Relaxed structures: P6322 BaAl2O4(0001) on P-3m1 Ge2As2Te5(0001)

4 cells of BaAl2O4(0001) on 7 of Ge2As2Te5(0001), with [2-1-10] along [5-4-10]; the film is strained by +4.9% and +4.9% in the plane and −2.1% along its normal. The learned potential PET-MAD placed the film on the substrate, for up to three pairs of terminations. DFT then relaxed up to 6 Å on each side of the interface, with the rest of the substrate held and the rest of the film rigid, and the same atoms of each slab alone.

The interface (40 Al, 28 As, 20 Ba, 28 Ge, 80 O and 70 Te atoms), relaxed in r2SCAN+rVV10:
266
Lattice="-2.0555 10.6807 0 -8.222 -7.1205 0 0 0 67.2" pbc="T T F"
Te -8.221 -2.373 7.006
Te -4.11 -2.373 7.006
Te -6.165 1.187 7.006
Te -2.054 1.187 7.006
Te -8.221 4.747 7.006
Te -4.11 4.747 7.006
Te -2.054 8.308 7.006
As -6.166 -3.559 8.571
As -8.221 0.002 8.571
As -4.11 0.002 8.571
As 0.001 0.002 8.571
As -6.166 3.562 8.571
As -2.055 3.562 8.571
As -4.11 7.122 8.571
Te -8.218 -4.746 10.397
Te -6.162 -1.186 10.397
Te -2.051 -1.185 10.397
Te -8.218 2.375 10.397
Te -4.107 2.375 10.397
Te -6.162 5.935 10.397
Te -2.051 5.935 10.397
Ge -8.222 -2.373 12.095
Ge -4.111 -2.373 12.095
Ge -6.167 1.187 12.095
Ge -2.055 1.187 12.095
Ge -8.222 4.747 12.095
Ge -4.111 4.747 12.095
Ge -2.055 8.307 12.095
Te -6.167 -3.56 13.868
Te -8.222 0 13.868
Te -4.111 0 13.868
Te 0 0 13.868
Te -6.167 3.56 13.868
Te -2.055 3.56 13.868
Te -4.111 7.12 13.868
Ge -8.222 -4.747 15.642
Ge -6.167 -1.187 15.642
Ge -2.055 -1.187 15.642
Ge -8.222 2.374 15.642
Ge -4.111 2.373 15.642
Ge -6.167 5.934 15.642
Ge -2.055 5.934 15.642
Te -8.222 -2.373 17.343
Te -4.111 -2.373 17.343
Te -6.167 1.187 17.343
Te -2.055 1.187 17.343
Te -8.222 4.747 17.343
Te -4.111 4.747 17.343
Te -2.055 8.307 17.343
As -6.167 -3.56 19.209
As -8.222 0 19.209
As -4.111 0 19.209
As 0 0 19.209
As -6.167 3.56 19.209
As -2.055 3.56 19.209
As -4.111 7.12 19.209
Te -8.222 -4.747 20.743
Te -6.167 -1.187 20.743
Te -2.055 -1.187 20.743
Te -8.222 2.374 20.743
Te -4.111 2.373 20.743
Te -6.167 5.934 20.743
Te -2.055 5.934 20.743
Te -8.222 -2.373 23.878
Te -4.111 -2.373 23.878
Te -6.167 1.187 23.878
Te -2.055 1.187 23.878
Te -8.222 4.747 23.878
Te -4.111 4.747 23.878
Te -2.055 8.307 23.878
As -6.167 -3.56 25.413
As -8.222 0 25.413
As -4.111 0 25.413
As 0 0 25.413
As -6.167 3.56 25.413
As -2.055 3.56 25.413
As -4.111 7.12 25.413
Te -8.222 -4.747 27.279
Te -6.167 -1.187 27.279
Te -2.055 -1.187 27.279
Te -8.222 2.374 27.279
Te -4.111 2.373 27.279
Te -6.167 5.934 27.279
Te -2.055 5.934 27.279
Ge -8.222 -2.373 28.98
Ge -4.111 -2.373 28.98
Ge -6.167 1.187 28.98
Ge -2.055 1.187 28.98
Ge -8.222 4.747 28.98
Ge -4.111 4.747 28.98
Ge -2.055 8.307 28.98
Te -6.167 -3.56 30.753
Te -8.222 0 30.753
Te -4.111 0 30.753
Te 0 0 30.753
Te -6.167 3.56 30.753
Te -2.055 3.56 30.753
Te -4.111 7.12 30.753
Ge -8.222 -4.747 32.527
Ge -6.167 -1.187 32.527
Ge -2.055 -1.187 32.527
Ge -8.222 2.374 32.527
Ge -4.111 2.373 32.527
Ge -6.167 5.934 32.527
Ge -2.055 5.934 32.527
Te -8.225 -2.38 34.203
Te -4.121 -2.378 34.218
Te -8.223 4.752 34.213
Te -2.06 8.301 34.227
Te -6.189 1.175 34.275
Te -2.042 1.17 34.27
Te -4.11 4.763 34.273
As -0.137 0.145 36.046
As -6.152 -3.571 36.096
As -8.026 0.044 36.05
As -4.158 6.926 36.058
As -4.095 -0.007 36.167
As -6.17 3.537 36.153
As -2.071 3.575 36.164
Te -8.111 2.313 37.64
Te -4.118 2.379 37.636
Te -8.24 -4.713 37.655
Te -6.117 -1.196 37.666
Te -2.057 -1.064 37.653
Te -6.21 5.907 37.66
Te -2.163 5.861 37.665
Al -2.161 -0.04 40.405
Al -7.316 1.772 40.408
Al -3.142 5.334 40.4
Al -6.266 -3.587 40.473
O -4.657 6.113 40.503
O -6.183 -5.278 40.621
O -7.777 -2.814 40.552
O -7.218 0.081 40.617
O -3.669 0.74 40.581
O -4.851 -2.672 40.699
O -0.752 0.894 40.667
O -5.9 2.674 40.733
O -3.103 3.651 40.682
O -8.821 2.491 40.795
O -2.076 -1.674 40.903
O -1.778 6.231 40.917
Al -8.286 -1.22 41.106
Al -4.205 2.339 41.074
Al -9.361 4.129 41.102
Al -5.226 7.653 41.108
O -8.083 -1.302 42.819
Ba -5.251 -0.604 42.773
O -4.129 2.264 42.808
Ba -1.131 2.887 42.782
O -9.341 4.208 42.825
Ba -6.233 4.716 42.79
O -5.231 7.445 42.823
Ba -2.157 8.28 42.783
Al -8.258 -1.266 44.539
Al -4.158 2.297 44.536
Al -9.301 4.09 44.545
Al -5.192 7.626 44.542
O -7.402 -4.885 44.986
O -6.701 -1.983 44.985
O -3.291 -1.325 44.986
O -8.43 0.455 44.986
O -5.565 1.298 44.983
O -2.59 1.577 44.985
O -7.729 3.358 44.985
O -4.319 4.015 44.986
O -1.454 4.858 44.983
O -6.593 6.638 44.983
O -3.618 6.918 44.985
O -2.482 10.198 44.983
Al -6.213 -3.637 45.43
Al -2.102 -0.077 45.43
Al -7.241 1.704 45.43
Al -3.13 5.264 45.43
O -6.21 -3.635 47.157
Ba -5.186 -0.669 47.155
O -2.099 -0.075 47.157
O -7.238 1.705 47.157
Ba -1.075 2.892 47.155
Ba -6.214 4.672 47.155
O -3.127 5.265 47.157
Ba -2.103 8.232 47.155
Al -6.213 -3.634 48.884
Al -2.102 -0.074 48.884
Al -7.241 1.706 48.884
Al -3.13 5.266 48.884
O -7.782 -2.915 49.326
O -4.806 -2.635 49.327
O -7.079 -0.011 49.328
O -3.671 0.645 49.326
O -0.695 0.925 49.327
O -8.809 2.425 49.326
O -5.834 2.705 49.327
O -2.968 3.549 49.328
O -8.107 5.329 49.328
O -4.698 5.986 49.326
O -1.723 6.265 49.327
O -3.996 8.889 49.328
Al -8.268 -1.261 49.77
Al -4.157 2.299 49.77
Al -9.296 4.08 49.77
Al -5.185 7.64 49.77
O -8.268 -1.261 51.497
Ba -5.187 -0.668 51.496
O -4.157 2.299 51.497
Ba -1.076 2.893 51.496
O -9.296 4.079 51.497
Ba -6.215 4.673 51.496
O -5.184 7.639 51.497
Ba -2.104 8.233 51.496
Al -8.269 -1.263 53.224
Al -4.158 2.297 53.224
Al -9.297 4.077 53.224
Al -5.186 7.638 53.224
O -7.402 -4.885 53.668
O -6.701 -1.983 53.668
O -3.291 -1.325 53.668
O -8.43 0.455 53.668
O -5.565 1.298 53.666
O -2.59 1.577 53.668
O -7.729 3.358 53.668
O -4.319 4.015 53.668
O -1.454 4.858 53.666
O -6.593 6.638 53.666
O -3.618 6.918 53.668
O -2.482 10.198 53.666
Al -6.213 -3.637 54.112
Al -2.102 -0.077 54.112
Al -7.241 1.704 54.112
Al -3.13 5.264 54.112
O -6.195 -3.771 55.847
Ba -5.152 -0.51 55.788
O -2.083 -0.211 55.847
O -7.222 1.569 55.847
Ba -1.041 3.05 55.788
Ba -6.18 4.83 55.788
O -3.111 5.13 55.847
Ba -2.069 8.39 55.788
Al -6.28 -3.388 57.544
Al -2.169 0.173 57.544
Al -7.308 1.953 57.544
Al -3.197 5.513 57.544
O -7.831 -2.538 57.749
O -3.72 1.022 57.749
O -8.859 2.802 57.749
O -4.748 6.362 57.749
O -4.882 -2.328 57.881
O -0.771 1.233 57.881
O -5.91 3.013 57.881
O -1.799 6.573 57.881
O -6.258 -4.971 58.364
O -2.147 -1.41 58.364
O -7.285 0.37 58.364
O -3.174 3.93 58.364
Al -7.38 -6.365 58.538
Al -3.269 -2.805 58.538
Al -8.408 -1.025 58.538
Al -4.297 2.535 58.538
Ba -5.176 -0.265 59.936
Ba -1.065 3.295 59.936
Ba -6.203 5.075 59.936
Ba -2.092 8.636 59.936
O -8.626 -1.472 60.197
O -4.515 2.088 60.197
O -9.654 3.868 60.197
O -5.543 7.428 60.197

The strained slab of P6322 BaAl2O4(0001) alone (40 Al, 20 Ba and 80 O atoms), relaxed in r2SCAN+rVV10:
140
Lattice="-2.0555 10.6807 0 -8.222 -7.1205 0 0 0 33.6" pbc="T T F"
O -7.84 -2.569 6.877
O -3.729 0.991 6.878
O -8.868 2.771 6.879
O -4.756 6.332 6.878
Al -6.364 -3.363 7.061
Al -2.253 0.197 7.062
Al -7.392 1.977 7.062
Al -3.28 5.537 7.062
O -6.32 -5.02 7.407
O -4.945 -2.48 7.364
O -2.208 -1.46 7.408
O -7.347 0.32 7.409
O -0.834 1.08 7.367
O -5.973 2.861 7.365
O -3.236 3.88 7.407
O -1.861 6.42 7.366
Al -8.384 -1.084 7.611
Al -4.273 2.476 7.611
Al -9.412 4.256 7.611
Al -5.301 7.816 7.61
O -8.216 -1.428 9.31
Ba -5.327 -0.493 9.305
O -4.106 2.133 9.31
Ba -1.217 3.07 9.303
O -9.244 3.913 9.311
Ba -6.356 4.849 9.304
O -5.135 7.474 9.31
Ba -2.244 8.411 9.302
Al -8.277 -1.268 11.037
Al -4.166 2.292 11.037
Al -9.305 4.072 11.037
Al -5.194 7.632 11.037
O -7.411 -4.887 11.487
O -6.71 -1.984 11.486
O -3.3 -1.327 11.487
O -8.438 0.453 11.487
O -5.574 1.296 11.484
O -2.599 1.576 11.486
O -7.738 3.356 11.486
O -4.327 4.014 11.487
O -1.463 4.856 11.484
O -6.601 6.637 11.484
O -3.627 6.916 11.486
O -2.49 10.197 11.484
Al -6.221 -3.638 11.931
Al -2.111 -0.078 11.931
Al -7.249 1.702 11.931
Al -3.138 5.262 11.931
O -6.219 -3.637 13.658
Ba -5.195 -0.67 13.656
O -2.108 -0.076 13.658
O -7.247 1.704 13.658
Ba -1.084 2.89 13.656
Ba -6.222 4.67 13.656
O -3.136 5.264 13.658
Ba -2.111 8.23 13.656
Al -6.221 -3.636 15.385
Al -2.111 -0.076 15.385
Al -7.249 1.705 15.385
Al -3.138 5.265 15.385
O -7.79 -2.916 15.827
O -4.815 -2.637 15.828
O -7.088 -0.013 15.829
O -3.679 0.644 15.827
O -0.704 0.923 15.828
O -8.818 2.424 15.827
O -5.843 2.703 15.828
O -2.977 3.547 15.829
O -8.115 5.328 15.829
O -4.707 5.984 15.827
O -1.732 6.264 15.828
O -4.004 8.888 15.829
Al -8.277 -1.262 16.271
Al -4.166 2.298 16.271
Al -9.305 4.078 16.271
Al -5.194 7.638 16.271
O -8.276 -1.263 17.998
Ba -5.196 -0.669 17.997
O -4.165 2.297 17.998
Ba -1.085 2.891 17.997
O -9.304 4.077 17.998
Ba -6.223 4.671 17.997
O -5.193 7.638 17.998
Ba -2.112 8.231 17.997
Al -8.278 -1.265 19.725
Al -4.167 2.296 19.725
Al -9.306 4.076 19.725
Al -5.194 7.636 19.725
O -7.411 -4.887 20.169
O -6.71 -1.984 20.169
O -3.3 -1.327 20.169
O -8.438 0.453 20.169
O -5.574 1.296 20.167
O -2.599 1.576 20.169
O -7.738 3.356 20.169
O -4.327 4.014 20.169
O -1.463 4.856 20.167
O -6.601 6.637 20.167
O -3.627 6.916 20.169
O -2.49 10.197 20.167
Al -6.221 -3.638 20.613
Al -2.111 -0.078 20.613
Al -7.249 1.702 20.613
Al -3.138 5.262 20.613
O -6.203 -3.773 22.348
Ba -5.161 -0.512 22.289
O -2.092 -0.212 22.348
O -7.231 1.568 22.348
Ba -1.05 3.049 22.289
Ba -6.188 4.829 22.289
O -3.12 5.128 22.348
Ba -2.077 8.389 22.289
Al -6.288 -3.389 24.045
Al -2.177 0.171 24.045
Al -7.316 1.951 24.045
Al -3.205 5.511 24.045
O -7.84 -2.54 24.25
O -3.729 1.02 24.25
O -8.867 2.8 24.25
O -4.756 6.361 24.25
O -4.891 -2.329 24.382
O -0.78 1.231 24.382
O -5.919 3.011 24.382
O -1.808 6.572 24.382
O -6.266 -4.972 24.865
O -2.155 -1.412 24.865
O -7.294 0.368 24.865
O -3.183 3.929 24.865
Al -7.389 -6.367 25.038
Al -3.278 -2.807 25.038
Al -8.417 -1.026 25.038
Al -4.306 2.534 25.038
Ba -5.184 -0.267 26.437
Ba -1.073 3.294 26.437
Ba -6.212 5.074 26.437
Ba -2.101 8.634 26.437
O -8.634 -1.474 26.697
O -4.524 2.086 26.697
O -9.662 3.866 26.697
O -5.551 7.427 26.697

The interface (40 Al, 28 As, 20 Ba, 28 Ge, 80 O and 70 Te atoms), relaxed in r2SCAN+rVV10:
266
Lattice="-2.0555 10.6807 0 -8.222 -7.1205 0 0 0 67.2" pbc="T T F"
Te -8.221 -2.373 6.972
Te -4.11 -2.373 6.972
Te -6.165 1.187 6.972
Te -2.054 1.187 6.972
Te -8.221 4.747 6.972
Te -4.11 4.747 6.972
Te -2.054 8.308 6.972
As -6.166 -3.559 8.537
As -8.221 0.002 8.537
As -4.11 0.002 8.537
As 0.001 0.002 8.537
As -6.166 3.562 8.537
As -2.055 3.562 8.537
As -4.11 7.122 8.537
Te -8.218 -4.746 10.363
Te -6.162 -1.186 10.363
Te -2.051 -1.185 10.363
Te -8.218 2.375 10.363
Te -4.107 2.375 10.363
Te -6.162 5.935 10.363
Te -2.051 5.935 10.363
Ge -8.222 -2.373 12.061
Ge -4.111 -2.373 12.061
Ge -6.167 1.187 12.061
Ge -2.055 1.187 12.061
Ge -8.222 4.747 12.061
Ge -4.111 4.747 12.061
Ge -2.055 8.307 12.061
Te -6.167 -3.56 13.834
Te -8.222 0 13.834
Te -4.111 0 13.834
Te 0 0 13.834
Te -6.167 3.56 13.834
Te -2.055 3.56 13.834
Te -4.111 7.12 13.834
Ge -8.222 -4.747 15.608
Ge -6.167 -1.187 15.608
Ge -2.055 -1.187 15.608
Ge -8.222 2.374 15.608
Ge -4.111 2.373 15.608
Ge -6.167 5.934 15.608
Ge -2.055 5.934 15.608
Te -8.222 -2.373 17.309
Te -4.111 -2.373 17.309
Te -6.167 1.187 17.309
Te -2.055 1.187 17.309
Te -8.222 4.747 17.309
Te -4.111 4.747 17.309
Te -2.055 8.307 17.309
As -6.167 -3.56 19.175
As -8.222 0 19.175
As -4.111 0 19.175
As 0 0 19.175
As -6.167 3.56 19.175
As -2.055 3.56 19.175
As -4.111 7.12 19.175
Te -8.222 -4.747 20.709
Te -6.167 -1.187 20.709
Te -2.055 -1.187 20.709
Te -8.222 2.374 20.709
Te -4.111 2.373 20.709
Te -6.167 5.934 20.709
Te -2.055 5.934 20.709
Te -8.222 -2.373 23.845
Te -4.111 -2.373 23.845
Te -6.167 1.187 23.845
Te -2.055 1.187 23.845
Te -8.222 4.747 23.845
Te -4.111 4.747 23.845
Te -2.055 8.307 23.845
As -6.167 -3.56 25.379
As -8.222 0 25.379
As -4.111 0 25.379
As 0 0 25.379
As -6.167 3.56 25.379
As -2.055 3.56 25.379
As -4.111 7.12 25.379
Te -8.222 -4.747 27.245
Te -6.167 -1.187 27.245
Te -2.055 -1.187 27.245
Te -8.222 2.374 27.245
Te -4.111 2.373 27.245
Te -6.167 5.934 27.245
Te -2.055 5.934 27.245
Ge -8.222 -2.373 28.946
Ge -4.111 -2.373 28.946
Ge -6.167 1.187 28.946
Ge -2.055 1.187 28.946
Ge -8.222 4.747 28.946
Ge -4.111 4.747 28.946
Ge -2.055 8.307 28.946
Te -6.167 -3.56 30.72
Te -8.222 0 30.72
Te -4.111 0 30.72
Te 0 0 30.72
Te -6.167 3.56 30.72
Te -2.055 3.56 30.72
Te -4.111 7.12 30.72
Ge -8.222 -4.747 32.493
Ge -6.167 -1.187 32.493
Ge -2.055 -1.187 32.493
Ge -8.222 2.374 32.493
Ge -4.111 2.373 32.493
Ge -6.167 5.934 32.493
Ge -2.055 5.934 32.493
Te -8.22 -2.355 34.167
Te -6.177 1.22 34.203
Te -2.046 1.173 34.195
Te -8.226 4.751 34.229
Te -4.112 4.751 34.219
Te -2.065 8.276 34.176
Te -4.135 -2.384 34.25
As -8.209 0 35.89
As -4.11 7.045 36.023
As -6.031 -3.57 36.093
As -6.213 3.517 36.096
As -2.078 3.482 36.096
As -8.244 -6.963 36.156
As -4.018 -0.053 36.153
Te -2.016 5.894 37.459
Te -6.138 -1.149 37.555
Te -8.266 2.382 37.58
Te -2.04 -1.173 37.665
Te -4.081 2.37 37.655
Te -6.168 5.962 37.702
Te -8.277 -4.747 37.778
O -8.363 -3.536 40.42
O -4.512 0.953 40.541
O -5.584 5.475 40.542
O -2.383 9.076 40.506
Ba -6.393 2.778 40.728
Ba -5.918 -2.859 40.784
Ba -1.763 0.812 40.849
Ba -2.963 6.47 40.783
Al -8.849 -3.318 42.089
Al -1.786 9.21 42.144
Al -4.733 0.393 42.182
Al -5.777 5.618 42.268
O -2.36 4.153 42.381
O -4.222 -1.302 42.461
O -8.78 3.351 42.495
O -9.424 0.465 42.649
O -6.449 0.657 42.603
O -5.429 -4.673 42.663
O -7.766 -2.009 42.694
O -8.439 -4.91 42.821
O -4.662 6.926 42.793
O -5.309 3.986 42.872
O -1.279 -1.035 42.965
O -3.625 1.509 43.043
Al -6.856 -5.664 43.123
Al -7.873 -0.279 43.108
Al -2.749 -2.009 43.179
Al -3.687 3.281 43.194
O -6.745 -5.751 44.857
Ba -5.745 -2.587 44.925
O -2.985 -1.986 44.886
O -7.845 -0.223 44.853
Ba -1.677 0.946 44.93
Ba -6.948 2.704 44.868
O -3.474 3.545 44.887
Ba -2.671 6.202 44.922
Al -6.811 -5.583 46.593
Al -2.7 -2.023 46.593
Al -7.839 -0.243 46.593
Al -3.728 3.318 46.593
O -8 -6.833 47.037
O -7.299 -3.928 47.037
O -3.889 -3.273 47.037
O -9.027 -1.493 47.037
O -6.161 -0.648 47.035
O -3.188 -0.368 47.037
O -8.327 1.412 47.037
O -4.916 2.067 47.037
O -2.05 2.912 47.035
O -7.189 4.692 47.035
O -4.216 4.973 47.037
O -3.078 8.252 47.035
Al -8.867 -3.21 47.481
Al -4.756 0.35 47.481
Al -9.895 2.131 47.481
Al -5.784 5.691 47.481
O -8.87 -3.209 49.208
Ba -5.783 -2.615 49.206
O -4.759 0.351 49.208
Ba -1.672 0.945 49.206
O -9.898 2.131 49.208
Ba -6.811 2.725 49.206
O -5.787 5.691 49.208
Ba -2.7 6.286 49.206
Al -8.868 -3.208 50.936
Al -4.757 0.353 50.936
Al -9.896 2.133 50.936
Al -5.785 5.693 50.936
O -8.38 -4.862 51.38
O -5.406 -4.582 51.379
O -7.678 -1.957 51.377
O -4.269 -1.302 51.38
O -1.295 -1.022 51.379
O -9.408 0.478 51.38
O -6.434 0.758 51.379
O -3.567 1.603 51.377
O -8.706 3.383 51.377
O -5.297 4.038 51.38
O -2.323 4.318 51.379
O -4.595 6.943 51.377
Al -6.812 -5.581 51.821
Al -2.701 -2.021 51.821
Al -7.84 -0.241 51.821
Al -3.729 3.32 51.821
O -6.813 -5.582 53.549
Ba -5.783 -2.614 53.548
O -2.702 -2.022 53.549
O -7.841 -0.242 53.549
Ba -1.672 0.947 53.548
Ba -6.81 2.727 53.548
O -3.729 3.319 53.549
Ba -2.699 6.287 53.548
Al -6.811 -5.583 55.276
Al -2.7 -2.023 55.276
Al -7.839 -0.243 55.276
Al -3.728 3.318 55.276
O -8 -6.833 55.719
O -7.299 -3.928 55.72
O -3.889 -3.273 55.719
O -9.027 -1.493 55.719
O -6.161 -0.648 55.717
O -3.188 -0.368 55.72
O -8.327 1.412 55.72
O -4.916 2.067 55.719
O -2.05 2.912 55.717
O -7.189 4.692 55.717
O -4.216 4.973 55.72
O -3.078 8.252 55.717
Al -8.867 -3.21 56.164
Al -4.756 0.35 56.164
Al -9.895 2.131 56.164
Al -5.784 5.691 56.164
O -8.866 -3.216 57.89
Ba -5.792 -2.61 57.937
O -4.755 0.344 57.89
Ba -1.681 0.95 57.937
O -9.893 2.124 57.89
Ba -6.82 2.73 57.937
O -5.782 5.684 57.89
Ba -2.709 6.291 57.937
Al -8.879 -3.203 59.625
Al -4.768 0.357 59.625
Al -9.906 2.137 59.625
Al -5.795 5.697 59.625
O -8.332 -4.816 60.04
O -5.418 -4.647 60.011
O -7.758 -1.915 60.022
O -4.221 -1.256 60.04
O -1.307 -1.087 60.011
O -9.36 0.524 60.04
O -6.446 0.693 60.011
O -3.647 1.645 60.022
O -8.785 3.425 60.022
O -5.249 4.085 60.04
O -2.335 4.254 60.011
O -4.674 6.985 60.022
Al -6.825 -5.574 60.203
Al -2.714 -2.013 60.203
Al -7.853 -0.233 60.203
Al -3.741 3.327 60.203

The strained slab of P6322 BaAl2O4(0001) alone (40 Al, 20 Ba and 80 O atoms), relaxed in r2SCAN+rVV10:
140
Lattice="-2.0555 10.6807 0 -8.222 -7.1205 0 0 0 33.6" pbc="T T F"
O -5.056 0.374 6.987
O -9.65 2.835 6.961
O -0.946 3.936 6.987
O -5.53 6.395 6.961
Ba -5.3 -2.527 7.14
Ba -1.193 1.035 7.14
Ba -6.665 2.372 7.309
Ba -2.554 5.936 7.308
Al -8.648 -3.227 8.647
Al -4.536 0.332 8.647
Al -9.611 2.23 8.585
Al -5.499 5.789 8.586
O -8.937 0.556 8.693
O -4.83 4.114 8.695
O -7.997 -4.875 8.938
O -3.884 -1.315 8.936
O -7.425 -1.985 9.105
O -3.313 1.575 9.105
O -7.123 5.999 9.297
O -3.011 9.556 9.302
O -8.371 3.305 9.355
O -4.261 6.864 9.358
O -6.098 0.667 9.496
O -1.988 4.229 9.495
Al -6.537 -5.626 9.62
Al -2.426 -2.067 9.622
Al -7.627 -0.27 9.583
Al -3.517 3.29 9.583
O -6.846 -5.482 11.319
Ba -5.653 -2.709 11.317
O -2.739 -1.921 11.319
O -8.002 -0.233 11.29
Ba -1.544 0.851 11.317
O -3.891 3.326 11.291
Ba -6.707 2.625 11.418
Ba -2.595 6.183 11.418
Al -6.8 -5.582 13.039
Al -2.689 -2.022 13.039
Al -7.828 -0.242 13.039
Al -3.717 3.319 13.039
O -7.989 -6.832 13.482
O -7.289 -3.927 13.483
O -3.878 -3.272 13.482
O -9.017 -1.492 13.482
O -6.15 -0.647 13.48
O -3.178 -0.367 13.483
O -8.316 1.413 13.483
O -4.906 2.068 13.482
O -2.039 2.913 13.48
O -7.178 4.693 13.48
O -4.205 4.973 13.483
O -3.067 8.253 13.48
Al -8.856 -3.209 13.927
Al -4.745 0.351 13.927
Al -9.884 2.131 13.927
Al -5.773 5.692 13.927
O -8.859 -3.208 15.654
Ba -5.773 -2.614 15.652
O -4.748 0.352 15.654
Ba -1.662 0.946 15.652
O -9.887 2.132 15.654
Ba -6.8 2.726 15.652
O -5.776 5.692 15.654
Ba -2.689 6.287 15.652
Al -8.857 -3.207 17.381
Al -4.746 0.354 17.381
Al -9.885 2.134 17.381
Al -5.774 5.694 17.381
O -8.37 -4.861 17.825
O -5.395 -4.581 17.824
O -7.668 -1.956 17.823
O -4.259 -1.301 17.825
O -1.284 -1.021 17.824
O -9.398 0.479 17.825
O -6.423 0.759 17.824
O -3.556 1.604 17.823
O -8.695 3.384 17.823
O -5.287 4.039 17.825
O -2.312 4.319 17.824
O -4.584 6.944 17.823
Al -6.802 -5.58 18.267
Al -2.691 -2.02 18.267
Al -7.829 -0.24 18.267
Al -3.718 3.32 18.267
O -6.802 -5.581 19.994
Ba -5.772 -2.613 19.994
O -2.691 -2.021 19.994
O -7.83 -0.241 19.994
Ba -1.661 0.947 19.994
Ba -6.8 2.728 19.994
O -3.719 3.32 19.994
Ba -2.689 6.288 19.994
Al -6.8 -5.582 21.721
Al -2.689 -2.022 21.721
Al -7.828 -0.242 21.721
Al -3.717 3.319 21.721
O -7.989 -6.832 22.165
O -7.289 -3.927 22.165
O -3.878 -3.272 22.165
O -9.017 -1.492 22.165
O -6.15 -0.647 22.163
O -3.178 -0.367 22.165
O -8.316 1.413 22.165
O -4.906 2.068 22.165
O -2.039 2.913 22.163
O -7.178 4.693 22.163
O -4.205 4.973 22.165
O -3.067 8.253 22.163
Al -8.856 -3.209 22.609
Al -4.745 0.351 22.609
Al -9.884 2.131 22.609
Al -5.773 5.692 22.609
O -8.855 -3.215 24.335
O -4.744 0.345 24.335
O -9.883 2.125 24.335
O -5.772 5.685 24.335
Ba -5.781 -2.609 24.383
Ba -1.67 0.951 24.383
Ba -6.809 2.731 24.383
Ba -2.698 6.292 24.383
Al -8.868 -3.202 26.07
Al -4.757 0.358 26.07
Al -9.896 2.138 26.07
Al -5.785 5.698 26.07
O -8.321 -4.815 26.486
O -5.407 -4.646 26.456
O -7.747 -1.914 26.468
O -4.21 -1.255 26.486
O -1.296 -1.086 26.456
O -9.349 0.525 26.486
O -6.435 0.694 26.456
O -3.636 1.646 26.468
O -8.775 3.426 26.468
O -5.238 4.085 26.486
O -2.324 4.255 26.456
O -4.664 6.986 26.468
Al -6.814 -5.573 26.648
Al -2.703 -2.013 26.648
Al -7.842 -0.232 26.648
Al -3.731 3.328 26.648
